Relaxed surfaces of LiPtGa2Mg3Ir (P-3m1)

Miller indices refer to the conventional cell with roughly a = 4.3 Å, c = 16.7 Å. A slab's termination, or an adsorbate's site, needn't be the most stable one. Unless it was free, the lattice is the bulk crystal's, which may come from another functional.

A (0001) slab (4 Ga, 2 Ir, 2 Li, 6 Mg and 2 Pt atoms), relaxed in RPBE:
16
Lattice="4.4094 0 0 -2.2047 3.8187 0 0 0 30.208" pbc="T T F"
Li 2.205 1.273 7.218
Ga 0 0 8.386
Pt 0 2.546 8.715
Mg 2.205 1.273 10.024
Mg 0 2.546 11.5
Ga 0 0 12.934
Ir 2.205 1.273 12.922
Mg 0 2.546 14.407
Mg 2.205 1.273 15.801
Ga 0 0 17.274
Ir 0 2.546 17.286
Mg 2.205 1.273 18.708
Mg 0 2.546 20.184
Pt 2.205 1.273 21.493
Ga 0 0 21.822
Li 0 2.546 22.99

A (0001) slab with H added as an adsorbate (12 Ga, 1 H, 6 Ir, 6 Li, 18 Mg and 6 Pt atoms), relaxed in RPBE with the first 24 atoms held:
49
Lattice="0 7.6374 0 -6.6142 3.8187 0 0 0 30.208" pbc="T T F"
Li -2.205 1.273 5.968
Li -4.409 5.092 5.968
Li 0 5.092 5.968
Ga 0 0 7.136
Ga -2.205 3.819 7.136
Ga -4.409 7.637 7.136
Pt -4.409 2.546 7.465
Pt 0 2.546 7.465
Pt -2.205 6.364 7.465
Mg -2.205 1.273 8.774
Mg -4.409 5.092 8.774
Mg 0 5.092 8.774
Mg -4.409 2.546 10.25
Mg 0 2.546 10.25
Mg -2.205 6.364 10.25
Ga 0 0 11.684
Ir -2.205 1.273 11.672
Ga -2.205 3.819 11.684
Ir -4.409 5.092 11.672
Ir 0 5.092 11.672
Ga -4.409 7.637 11.684
Mg -4.409 2.546 13.157
Mg 0 2.546 13.157
Mg -2.205 6.364 13.157
Mg -2.205 1.273 14.55
Mg 0 5.092 14.55
Mg -4.409 5.092 14.553
Ga 0 0 16.018
Ir -4.409 2.549 16.021
Ga -2.205 3.819 16.018
Ir -6.612 6.363 16.021
Ir -2.207 6.363 16.021
Ga -4.409 7.637 16.018
Mg -2.205 1.273 17.451
Mg -4.409 5.092 17.453
Mg 0 5.092 17.451
Mg -4.409 2.58 18.909
Mg -6.584 6.347 18.909
Mg -2.235 6.347 18.909
Pt -2.205 1.273 20.215
Pt 0 5.092 20.215
Pt -4.409 5.092 20.39
Ga -2.158 3.792 20.464
Ga -0.047 7.61 20.464
Ga -4.409 7.692 20.464
Li -4.409 2.62 21.715
Li -6.55 6.327 21.715
Li -2.269 6.327 21.715
H -4.409 5.092 22.07

A (0001) slab with H added as an adsorbate (12 Ga, 1 H, 6 Ir, 6 Li, 18 Mg and 6 Pt atoms), relaxed in RPBE with the first 24 atoms held:
49
Lattice="0 7.6374 0 -6.6142 3.8187 0 0 0 30.208" pbc="T T F"
Li -2.205 1.273 5.968
Li -4.409 5.092 5.968
Li 0 5.092 5.968
Ga 0 0 7.136
Ga -2.205 3.819 7.136
Ga -4.409 7.637 7.136
Pt -4.409 2.546 7.465
Pt 0 2.546 7.465
Pt -2.205 6.364 7.465
Mg -2.205 1.273 8.774
Mg -4.409 5.092 8.774
Mg 0 5.092 8.774
Mg -4.409 2.546 10.25
Mg 0 2.546 10.25
Mg -2.205 6.364 10.25
Ga 0 0 11.684
Ir -2.205 1.273 11.672
Ga -2.205 3.819 11.684
Ir -4.409 5.092 11.672
Ir 0 5.092 11.672
Ga -4.409 7.637 11.684
Mg -4.409 2.546 13.157
Mg 0 2.546 13.157
Mg -2.205 6.364 13.157
Mg -2.187 1.263 14.535
Mg -4.425 5.084 14.543
Mg -0.002 5.11 14.542
Ir -4.417 2.55 16.031
Ga -2.204 3.817 15.961
Ir -6.613 6.355 16.025
Ir -2.196 6.368 16.024
Ga -4.408 7.638 15.959
Ga -6.61 3.817 16.09
Mg -0.005 5.026 17.43
Mg -4.351 5.131 17.431
Mg -2.242 8.93 17.411
Mg -4.454 2.574 18.885
Mg -6.607 6.302 18.92
Mg -2.147 6.39 18.924
Pt -2.257 1.306 20.132
Pt -4.375 5.08 20.194
Pt -6.585 8.888 20.19
Ga -2.169 3.85 20.511
Ga -4.416 7.595 20.507
Ga -6.596 3.809 20.599
Li -4.365 2.525 21.677
Li -0.022 2.368 21.777
Li -2.052 6.488 21.788
H -0.451 7.889 22.256

A (0001) slab with CH3 added as an adsorbate (1 C, 12 Ga, 3 H, 6 Ir, 6 Li, 18 Mg and 6 Pt atoms), relaxed in RPBE with the first 24 atoms held:
52
Lattice="0 7.6374 0 -6.6142 3.8187 0 0 0 30.208" pbc="T T F"
Li -2.205 1.273 5.968
Li -4.409 5.092 5.968
Li 0 5.092 5.968
Ga 0 0 7.136
Ga -2.205 3.819 7.136
Ga -4.409 7.637 7.136
Pt -4.409 2.546 7.465
Pt 0 2.546 7.465
Pt -2.205 6.364 7.465
Mg -2.205 1.273 8.774
Mg -4.409 5.092 8.774
Mg 0 5.092 8.774
Mg -4.409 2.546 10.25
Mg 0 2.546 10.25
Mg -2.205 6.364 10.25
Ga 0 0 11.684
Ir -2.205 1.273 11.672
Ga -2.205 3.819 11.684
Ir -4.409 5.092 11.672
Ir 0 5.092 11.672
Ga -4.409 7.637 11.684
Mg -4.409 2.546 13.157
Mg 0 2.546 13.157
Mg -2.205 6.364 13.157
Mg -2.181 1.259 14.541
Mg -4.433 5.078 14.541
Mg 0 5.119 14.54
Ga -2.205 3.819 15.946
Ga -4.41 7.637 15.946
Ir 0 2.532 16.034
Ir -4.421 2.553 16.034
Ir -2.193 6.371 16.034
Ga 0 0 16.124
Mg 0 4.999 17.422
Mg -4.328 5.138 17.424
Mg -2.286 8.956 17.424
Mg 0 2.427 18.907
Mg -4.511 2.604 18.909
Mg -2.103 6.423 18.909
Pt -2.222 1.284 20.181
Pt -4.392 5.103 20.181
Pt 0 5.064 20.174
Ga -2.208 3.819 20.452
Ga -4.407 7.637 20.452
Ga 0 7.634 20.808
Li -4.387 2.533 21.706
Li 0 2.585 21.697
Li -2.227 6.351 21.706
C 0 7.607 22.976
H 0 0.983 23.419
H -0.879 7.096 23.413
H -5.735 10.915 23.413

A (0001) slab with CH3 added as an adsorbate (1 C, 12 Ga, 3 H, 6 Ir, 6 Li, 18 Mg and 6 Pt atoms), relaxed in RPBE with the first 24 atoms held:
52
Lattice="0 7.6374 0 -6.6142 3.8187 0 0 0 30.208" pbc="T T F"
Li -2.205 1.273 5.968
Li -4.409 5.092 5.968
Li 0 5.092 5.968
Ga 0 0 7.136
Ga -2.205 3.819 7.136
Ga -4.409 7.637 7.136
Pt -4.409 2.546 7.465
Pt 0 2.546 7.465
Pt -2.205 6.364 7.465
Mg -2.205 1.273 8.774
Mg -4.409 5.092 8.774
Mg 0 5.092 8.774
Mg -4.409 2.546 10.25
Mg 0 2.546 10.25
Mg -2.205 6.364 10.25
Ga 0 0 11.684
Ir -2.205 1.273 11.672
Ga -2.205 3.819 11.684
Ir -4.409 5.092 11.672
Ir 0 5.092 11.672
Ga -4.409 7.637 11.684
Mg -4.409 2.546 13.157
Mg 0 2.546 13.157
Mg -2.205 6.364 13.157
Mg -4.409 5.092 14.549
Mg 0 5.091 14.549
Mg -2.205 1.273 14.558
Ga 0 0 16.02
Ir -4.405 2.543 16.024
Ir -0.005 2.543 16.024
Ga -2.205 3.819 16.022
Ir -2.205 6.369 16.024
Ga -4.41 7.637 16.021
Mg -4.41 5.091 17.446
Mg 0 5.092 17.446
Mg -2.204 1.272 17.468
Mg -4.372 2.524 18.9
Mg -0.037 2.525 18.9
Mg -2.206 6.406 18.9
Pt -4.41 5.092 20.205
Pt 0 5.091 20.205
Pt -2.204 1.272 20.444
Ga -6.565 3.79 20.418
Ga -2.205 3.875 20.421
Ga -4.459 7.609 20.421
Li -0.061 2.51 21.688
Li -2.204 6.435 21.688
Li -4.35 10.148 21.688
C -2.198 1.268 22.731
H -1.307 1.724 23.209
H -3.038 1.811 23.211
H -2.247 7.906 23.209
